Relaxed structures from a DFT study of interstitial Cu at the Lomer edge dislocation in Ge (Fd-3m)

They can include metastable forms and reference structures, such as a clean host or a free molecule. Learned potentials proposed many of the starting structures, and made any amorphous part.

The defect in the dipole's cell (CuGe560, net moment 1 μB), relaxed in r2SCAN:
561
Lattice="19.962 -20.1924 -2.0262 19.9653 20.1924 1.9898 0 0 16.0607" pbc="T T T"
Cu 38.229 -0.915 -0.061
Ge 20.163 -17.903 0.047
Ge 22.244 -16.506 -0.002
Ge 16.607 -12.184 -0.011
Ge 20.527 -12.215 -0.009
Ge 24.519 -12.246 -0.017
Ge 12.682 -12.085 -0.012
Ge 10.661 -10.764 -0.011
Ge 18.576 -10.763 -0.012
Ge 22.528 -10.778 -0.017
Ge 26.583 -10.839 -0.023
Ge 14.675 -10.747 -0.014
Ge 8.634 -6.766 -0.008
Ge 12.632 -6.758 -0.012
Ge 16.513 -6.591 -0.014
Ge 20.393 -6.474 -0.018
Ge 24.427 -6.441 -0.022
Ge 32.608 -6.381 -0.03
Ge 28.533 -6.342 -0.026
Ge 10.629 -5.465 -0.01
Ge 6.764 -5.257 -0.007
Ge 14.497 -5.252 -0.012
Ge 18.351 -5.043 -0.016
Ge 22.335 -5.022 -0.02
Ge 26.397 -4.957 -0.023
Ge 34.737 -5.033 -0.032
Ge 30.571 -4.833 -0.028
Ge 9.373 -1.301 -0.01
Ge 11.872 -1.299 -0.01
Ge 35.797 -0.952 -0.026
Ge 33.226 -0.946 -0.031
Ge 5.584 -0.806 -0.003
Ge 15.654 -0.813 -0.015
Ge 1.467 -0.669 -0.003
Ge 19.699 -0.739 -0.018
Ge 23.754 -0.692 -0.02
Ge 27.88 -0.572 -0.025
Ge 18.345 -16.348 0.084
Ge 34.495 3.859 1.93
Ge 19.677 -19.407 1.97
Ge 22.379 -15.101 2.014
Ge 24.46 -13.702 1.996
Ge 20.473 -13.6 2.025
Ge 16.537 -13.546 2.004
Ge 10.649 -9.424 1.996
Ge 14.663 -9.407 1.994
Ge 18.564 -9.371 1.995
Ge 30.593 -9.369 1.985
Ge 22.513 -9.335 1.991
Ge 26.569 -9.345 1.988
Ge 8.63 -8.1 1.998
Ge 12.654 -8.09 1.994
Ge 16.586 -7.96 1.995
Ge 20.494 -7.896 1.992
Ge 24.512 -7.899 1.988
Ge 28.576 -7.845 1.988
Ge 10.619 -4.163 1.997
Ge 6.835 -3.891 1.999
Ge 14.405 -3.889 1.994
Ge 18.167 -3.626 1.99
Ge 22.155 -3.589 1.987
Ge 26.262 -3.499 1.986
Ge 30.521 -3.34 2.013
Ge 8.844 -2.588 1.998
Ge 12.396 -2.592 1.996
Ge 5.146 -2.206 2.003
Ge 16.09 -2.21 1.992
Ge 20.049 -2.147 1.99
Ge 24.074 -2.109 1.989
Ge 36.84 -2.147 1.974
Ge 28.23 -1.988 1.994
Ge 8.281 1.974 2.002
Ge 13.023 1.971 1.995
Ge 4.141 2.14 2.01
Ge 17.202 2.113 1.99
Ge 21.236 2.156 1.987
Ge 25.204 2.214 1.983
Ge 32.494 2.536 1.978
Ge 28.918 2.576 1.958
Ge 10.651 3.236 1.998
Ge 6.327 3.514 2.003
Ge 14.999 3.49 1.995
Ge 19.123 3.597 1.991
Ge 23.121 3.636 1.986
Ge 26.899 3.884 1.97
Ge 30.712 4.13 1.962
Ge 8.623 7.819 2.001
Ge 12.673 7.81 1.997
Ge 16.76 7.908 1.994
Ge 20.778 7.916 1.988
Ge 24.68 7.982 1.983
Ge 28.62 8.097 1.978
Ge 10.643 9.314 1.999
Ge 14.683 9.323 1.995
Ge 18.76 9.359 1.992
Ge 22.7 9.403 1.986
Ge 26.608 9.423 1.982
Ge 24.714 13.597 1.984
Ge 16.781 13.706 1.994
Ge 20.824 13.715 1.99
Ge 18.852 15.148 1.99
Ge 22.864 15.145 1.988
Ge 18.45 -14.991 2.077
Ge 34.8 -3.671 2.054
Ge 32.827 -2.146 2.069
Ge 36.361 2.357 2.073
Ge 37.475 -0.719 3.948
Ge 18.963 16.671 3.928
Ge 20.058 -18.017 3.995
Ge 22.163 -16.564 3.997
Ge 18.205 -16.503 4.006
Ge 16.59 -12.178 4.008
Ge 20.531 -12.199 4.024
Ge 24.517 -12.245 4.003
Ge 12.682 -12.098 3.991
Ge 10.662 -10.772 3.997
Ge 18.569 -10.764 4.003
Ge 22.533 -10.768 4.009
Ge 26.583 -10.84 3.997
Ge 14.662 -10.742 4.005
Ge 8.635 -6.769 4.007
Ge 12.63 -6.758 4.001
Ge 16.511 -6.588 4.001
Ge 20.392 -6.47 3.997
Ge 24.431 -6.434 3.993
Ge 32.605 -6.386 4.016
Ge 28.534 -6.343 4.005
Ge 10.629 -5.465 4.004
Ge 6.767 -5.258 4.006
Ge 14.495 -5.251 4.002
Ge 18.351 -5.041 3.998
Ge 22.337 -5.02 3.996
Ge 26.401 -4.953 3.996
Ge 30.569 -4.836 4.023
Ge 9.384 -1.304 4.006
Ge 11.879 -1.303 4.004
Ge 5.615 -0.812 4.01
Ge 15.654 -0.813 4
Ge 1.582 -0.727 4.011
Ge 19.696 -0.739 3.998
Ge 23.744 -0.689 3.996
Ge 27.857 -0.556 3.996
Ge 33.397 -0.598 3.962
Ge 7.851 0.562 4.008
Ge 13.422 0.556 4.002
Ge 3.747 0.715 4.009
Ge 17.536 0.697 3.998
Ge 21.586 0.75 3.996
Ge 25.628 0.82 3.995
Ge 35.66 0.856 3.965
Ge 29.4 1.306 3.986
Ge 31.892 1.288 3.995
Ge 10.651 4.768 4.008
Ge 14.866 4.95 4.002
Ge 6.449 4.969 4.015
Ge 18.938 5.031 3.997
Ge 22.926 5.055 3.993
Ge 34.529 5.236 3.958
Ge 26.784 5.254 3.979
Ge 30.66 5.449 3.97
Ge 8.603 6.305 4.01
Ge 12.703 6.294 4.005
Ge 16.84 6.443 4.001
Ge 20.881 6.488 3.996
Ge 24.765 6.603 3.986
Ge 28.654 6.753 3.978
Ge 32.655 6.752 3.969
Ge 14.673 10.82 4.008
Ge 18.749 10.813 3.999
Ge 22.688 10.804 3.992
Ge 26.594 10.768 3.989
Ge 16.735 12.247 4.005
Ge 24.663 12.218 3.99
Ge 12.646 12.318 4.015
Ge 20.746 12.279 3.994
Ge 23.012 16.587 3.98
Ge 21.111 18.081 3.983
Ge 34.749 -5.075 4.053
Ge 19.675 -19.426 6.006
Ge 18.387 -15.091 6.008
Ge 22.348 -15.132 6.003
Ge 20.423 -13.654 6.005
Ge 24.436 -13.72 5.999
Ge 16.533 -13.559 6.009
Ge 10.653 -9.437 6.011
Ge 14.654 -9.4 6.009
Ge 18.558 -9.369 6.007
Ge 30.593 -9.373 6.006
Ge 22.522 -9.316 6.003
Ge 26.571 -9.343 6.004
Ge 8.636 -8.108 6.012
Ge 12.648 -8.086 6.01
Ge 16.582 -7.957 6.008
Ge 20.491 -7.894 6.005
Ge 24.521 -7.889 6.003
Ge 28.579 -7.847 6.008
Ge 10.633 -4.166 6.013
Ge 6.856 -3.896 6.014
Ge 14.412 -3.891 6.01
Ge 18.171 -3.626 6.006
Ge 22.16 -3.587 6.003
Ge 26.277 -3.489 6.001
Ge 34.934 -3.532 5.996
Ge 30.609 -3.26 6.001
Ge 8.86 -2.592 6.013
Ge 12.406 -2.592 6.011
Ge 5.175 -2.212 6.017
Ge 16.095 -2.21 6.008
Ge 20.053 -2.146 6.005
Ge 24.08 -2.105 6.004
Ge 37.12 -2.114 5.981
Ge 28.252 -1.975 6.002
Ge 32.985 -1.986 5.991
Ge 8.268 1.973 6.017
Ge 13.019 1.971 6.01
Ge 4.103 2.123 6.021
Ge 17.197 2.113 6.006
Ge 21.225 2.157 6.003
Ge 25.181 2.22 6
Ge 36.103 2.242 5.989
Ge 28.864 2.599 5.993
Ge 32.419 2.589 5.996
Ge 10.644 3.233 6.013
Ge 6.3 3.502 6.018
Ge 14.995 3.489 6.01
Ge 19.116 3.599 6.006
Ge 23.105 3.64 6.003
Ge 26.86 3.904 5.996
Ge 34.413 3.911 5.99
Ge 30.644 4.166 5.992
Ge 8.622 7.816 6.019
Ge 12.672 7.807 6.015
Ge 16.762 7.907 6.01
Ge 20.779 7.916 6.002
Ge 24.682 7.979 5.995
Ge 28.619 8.091 5.989
Ge 10.643 9.311 6.019
Ge 14.684 9.32 6.014
Ge 18.761 9.359 6.006
Ge 22.703 9.402 5.998
Ge 26.609 9.42 5.993
Ge 24.713 13.601 5.992
Ge 16.809 13.707 6.018
Ge 20.814 13.742 5.98
Ge 18.852 15.208 5.98
Ge 22.866 15.158 5.992
Ge 20.058 -18.016 8.016
Ge 22.164 -16.564 8.008
Ge 18.205 -16.503 8.008
Ge 16.589 -12.178 8.01
Ge 20.529 -12.199 7.986
Ge 24.513 -12.249 7.999
Ge 12.68 -12.096 8.03
Ge 10.661 -10.77 8.027
Ge 18.567 -10.764 8.012
Ge 22.531 -10.769 7.996
Ge 26.577 -10.847 8.001
Ge 14.661 -10.741 8.014
Ge 8.643 -6.772 8.02
Ge 12.635 -6.759 8.02
Ge 16.515 -6.589 8.017
Ge 20.396 -6.47 8.011
Ge 24.438 -6.431 8.01
Ge 28.558 -6.321 8.005
Ge 32.648 -6.343 8.001
Ge 10.634 -5.466 8.021
Ge 6.776 -5.262 8.021
Ge 14.499 -5.251 8.018
Ge 18.353 -5.041 8.014
Ge 22.341 -5.019 8.01
Ge 34.802 -4.988 7.999
Ge 26.412 -4.949 8.008
Ge 30.607 -4.798 8.003
Ge 9.388 -1.304 8.021
Ge 11.882 -1.304 8.02
Ge 5.621 -0.816 8.026
Ge 15.654 -0.814 8.015
Ge 1.591 -0.736 8.028
Ge 19.695 -0.739 8.013
Ge 23.741 -0.688 8.011
Ge 37.486 -0.694 7.995
Ge 27.851 -0.555 8.007
Ge 33.41 -0.565 8
Ge 7.852 0.559 8.024
Ge 13.423 0.556 8.017
Ge 3.748 0.705 8.028
Ge 17.536 0.697 8.013
Ge 21.583 0.751 8.011
Ge 25.622 0.823 8.009
Ge 35.636 0.843 7.998
Ge 29.388 1.311 8.004
Ge 31.881 1.304 8.003
Ge 10.646 4.766 8.021
Ge 14.864 4.949 8.018
Ge 6.436 4.962 8.025
Ge 18.936 5.031 8.014
Ge 22.919 5.058 8.01
Ge 26.766 5.268 8.007
Ge 34.496 5.277 8
Ge 30.636 5.469 8.003
Ge 8.593 6.297 8.022
Ge 12.7 6.291 8.02
Ge 16.839 6.442 8.017
Ge 20.877 6.49 8.012
Ge 24.751 6.615 8.01
Ge 28.635 6.769 8.006
Ge 32.626 6.779 8
Ge 14.682 10.822 8.021
Ge 18.761 10.809 8.017
Ge 22.687 10.811 7.999
Ge 26.595 10.765 8.003
Ge 16.753 12.244 8.023
Ge 24.665 12.221 8.001
Ge 12.647 12.31 8.041
Ge 20.745 12.295 7.998
Ge 19.077 16.599 8.015
Ge 23.062 16.565 8.009
Ge 21.181 18.051 8.007
Ge 18.448 -14.991 9.939
Ge 19.674 -19.406 10.041
Ge 22.377 -15.102 9.993
Ge 24.457 -13.705 10.004
Ge 20.472 -13.6 9.985
Ge 16.536 -13.546 10.015
Ge 10.648 -9.423 10.03
Ge 14.663 -9.407 10.025
Ge 18.564 -9.371 10.019
Ge 30.591 -9.375 9.998
Ge 22.513 -9.335 10.013
Ge 26.568 -9.348 10.006
Ge 8.63 -8.099 10.032
Ge 12.654 -8.089 10.028
Ge 16.586 -7.959 10.023
Ge 20.494 -7.896 10.018
Ge 24.513 -7.9 10.012
Ge 28.576 -7.85 9.999
Ge 10.633 -4.165 10.029
Ge 6.857 -3.898 10.03
Ge 14.412 -3.891 10.027
Ge 18.171 -3.626 10.021
Ge 22.16 -3.588 10.018
Ge 26.277 -3.489 10.014
Ge 34.933 -3.532 10.002
Ge 30.608 -3.259 10.006
Ge 8.86 -2.591 10.028
Ge 12.406 -2.592 10.028
Ge 5.175 -2.213 10.033
Ge 16.094 -2.21 10.023
Ge 20.053 -2.146 10.02
Ge 24.079 -2.106 10.018
Ge 37.119 -2.115 10.007
Ge 28.252 -1.975 10.012
Ge 32.985 -1.985 10.01
Ge 8.269 1.972 10.031
Ge 13.019 1.97 10.025
Ge 4.104 2.124 10.036
Ge 17.197 2.113 10.021
Ge 21.225 2.157 10.019
Ge 25.18 2.22 10.017
Ge 36.103 2.243 10.008
Ge 28.865 2.599 10.015
Ge 32.419 2.589 10.01
Ge 10.644 3.232 10.028
Ge 6.301 3.502 10.03
Ge 14.995 3.489 10.025
Ge 19.116 3.598 10.022
Ge 23.104 3.641 10.018
Ge 26.86 3.904 10.015
Ge 34.413 3.911 10.01
Ge 30.644 4.166 10.014
Ge 8.617 7.808 10.028
Ge 12.675 7.806 10.027
Ge 16.765 7.907 10.024
Ge 20.783 7.916 10.02
Ge 24.676 7.99 10.02
Ge 28.615 8.096 10.02
Ge 10.637 9.297 10.028
Ge 14.689 9.319 10.026
Ge 18.768 9.356 10.023
Ge 22.694 9.418 10.02
Ge 26.606 9.427 10.018
Ge 24.727 13.591 10.014
Ge 16.818 13.718 10.025
Ge 20.847 13.708 10.021
Ge 22.884 15.143 10.017
Ge 18.896 15.154 10.021
Ge 18.342 -16.348 11.931
Ge 34.749 -5.074 11.946
Ge 20.159 -17.904 11.965
Ge 22.241 -16.507 12.007
Ge 16.607 -12.184 12.029
Ge 20.526 -12.215 12.02
Ge 24.519 -12.246 12.017
Ge 12.682 -12.085 12.034
Ge 10.661 -10.763 12.036
Ge 18.576 -10.763 12.026
Ge 22.528 -10.778 12.021
Ge 26.583 -10.841 12.015
Ge 14.674 -10.747 12.033
Ge 8.634 -6.765 12.04
Ge 12.633 -6.758 12.035
Ge 16.514 -6.591 12.032
Ge 20.393 -6.474 12.026
Ge 24.428 -6.44 12.02
Ge 32.604 -6.386 11.986
Ge 28.533 -6.344 12.003
Ge 10.63 -5.465 12.037
Ge 6.765 -5.255 12.041
Ge 14.498 -5.252 12.035
Ge 18.352 -5.042 12.029
Ge 22.336 -5.022 12.025
Ge 26.398 -4.957 12.016
Ge 30.568 -4.837 11.981
Ge 9.385 -1.303 12.036
Ge 11.879 -1.303 12.036
Ge 5.616 -0.813 12.041
Ge 15.654 -0.814 12.03
Ge 1.58 -0.726 12.044
Ge 19.696 -0.74 12.028
Ge 23.744 -0.69 12.025
Ge 37.471 -0.716 12.04
Ge 27.857 -0.557 12.017
Ge 33.396 -0.598 12.039
Ge 7.851 0.562 12.04
Ge 13.422 0.556 12.032
Ge 3.747 0.713 12.046
Ge 17.536 0.697 12.028
Ge 21.585 0.749 12.026
Ge 25.627 0.82 12.022
Ge 35.656 0.859 12.031
Ge 29.4 1.306 12.022
Ge 31.892 1.288 12.011
Ge 10.651 4.766 12.035
Ge 14.867 4.949 12.032
Ge 6.446 4.965 12.035
Ge 18.94 5.031 12.029
Ge 22.926 5.056 12.027
Ge 34.528 5.238 12.042
Ge 26.783 5.257 12.03
Ge 30.658 5.452 12.034
Ge 8.6 6.299 12.037
Ge 12.703 6.291 12.034
Ge 16.842 6.442 12.032
Ge 20.882 6.488 12.029
Ge 24.763 6.607 12.027
Ge 28.653 6.756 12.03
Ge 32.655 6.754 12.031
Ge 14.681 10.821 12.031
Ge 18.76 10.81 12.029
Ge 22.684 10.816 12.036
Ge 26.591 10.772 12.027
Ge 16.752 12.244 12.025
Ge 24.661 12.226 12.029
Ge 12.646 12.309 12.014
Ge 20.742 12.298 12.044
Ge 19.076 16.599 12.029
Ge 23.061 16.565 12.028
Ge 21.18 18.051 12.028
Ge 34.805 -3.669 13.945
Ge 32.829 -2.148 13.932
Ge 36.357 2.359 13.926
Ge 19.653 -19.122 14.036
Ge 18.442 -15.055 14.039
Ge 22.384 -15.098 14.034
Ge 24.462 -13.699 14.03
Ge 16.566 -13.552 14.04
Ge 20.455 -13.624 14.035
Ge 10.651 -9.424 14.044
Ge 14.665 -9.406 14.04
Ge 18.566 -9.375 14.038
Ge 30.592 -9.369 14.021
Ge 22.514 -9.337 14.032
Ge 26.569 -9.346 14.026
Ge 8.631 -8.1 14.046
Ge 12.656 -8.09 14.042
Ge 16.589 -7.961 14.039
Ge 20.494 -7.898 14.035
Ge 24.512 -7.901 14.029
Ge 28.576 -7.846 14.021
Ge 10.621 -4.163 14.045
Ge 6.836 -3.889 14.048
Ge 14.407 -3.89 14.043
Ge 18.167 -3.627 14.036
Ge 22.155 -3.591 14.032
Ge 26.261 -3.501 14.026
Ge 30.522 -3.341 13.992
Ge 8.845 -2.588 14.043
Ge 12.397 -2.592 14.045
Ge 5.147 -2.205 14.05
Ge 16.09 -2.21 14.038
Ge 20.049 -2.147 14.035
Ge 24.074 -2.11 14.032
Ge 36.845 -2.138 14.021
Ge 28.23 -1.99 14.019
Ge 8.279 1.974 14.047
Ge 13.022 1.971 14.04
Ge 4.135 2.136 14.046
Ge 17.203 2.113 14.036
Ge 21.236 2.157 14.034
Ge 25.204 2.215 14.033
Ge 32.492 2.537 14.027
Ge 28.918 2.579 14.047
Ge 10.651 3.236 14.045
Ge 6.322 3.511 14.047
Ge 14.999 3.49 14.041
Ge 19.124 3.597 14.037
Ge 23.121 3.637 14.034
Ge 26.898 3.886 14.039
Ge 30.712 4.133 14.042
Ge 8.623 7.817 14.041
Ge 12.673 7.807 14.04
Ge 16.762 7.907 14.039
Ge 20.779 7.917 14.036
Ge 24.681 7.983 14.032
Ge 28.619 8.098 14.031
Ge 10.643 9.311 14.038
Ge 14.684 9.319 14.038
Ge 18.761 9.36 14.039
Ge 22.701 9.404 14.034
Ge 26.608 9.424 14.032
Ge 24.711 13.604 14.038
Ge 16.808 13.707 14.03
Ge 22.864 15.16 14.045
Ge 34.493 3.861 14.071
Ge 20.813 13.744 14.063
Ge 18.849 15.21 14.064
Ge 13.421 0.556 16.048
Ge 17.538 0.696 16.044
Ge 21.592 0.748 16.041
Ge 25.644 0.812 16.038
Ge 32.026 1.21 16.032
Ge 36.885 1.227 16.028
Ge 29.478 1.251 16.032
Ge 14.867 4.95 16.048
Ge 18.94 5.03 16.044
Ge 22.927 5.054 16.04
Ge 26.781 5.261 16.036
Ge 34.529 5.282 16.032
Ge 30.662 5.459 16.033
Ge 12.704 6.295 16.05
Ge 16.841 6.443 16.047
Ge 20.881 6.487 16.043
Ge 24.762 6.607 16.038
Ge 28.653 6.757 16.035
Ge 32.645 6.775 16.031
Ge 14.673 10.82 16.045
Ge 18.749 10.813 16.046
Ge 22.688 10.804 16.04
Ge 26.594 10.77 16.037
Ge 16.734 12.247 16.043
Ge 24.662 12.219 16.039
Ge 12.645 12.318 16.039
Ge 20.746 12.28 16.045
Ge 7.839 0.566 16.055
Ge 3.723 0.745 16.06
Ge 10.653 4.769 16.052
Ge 6.452 4.972 16.055
Ge 8.606 6.307 16.052
Ge 23.015 16.587 16.058
Ge 18.966 16.677 16.118
Ge 21.116 18.083 16.05
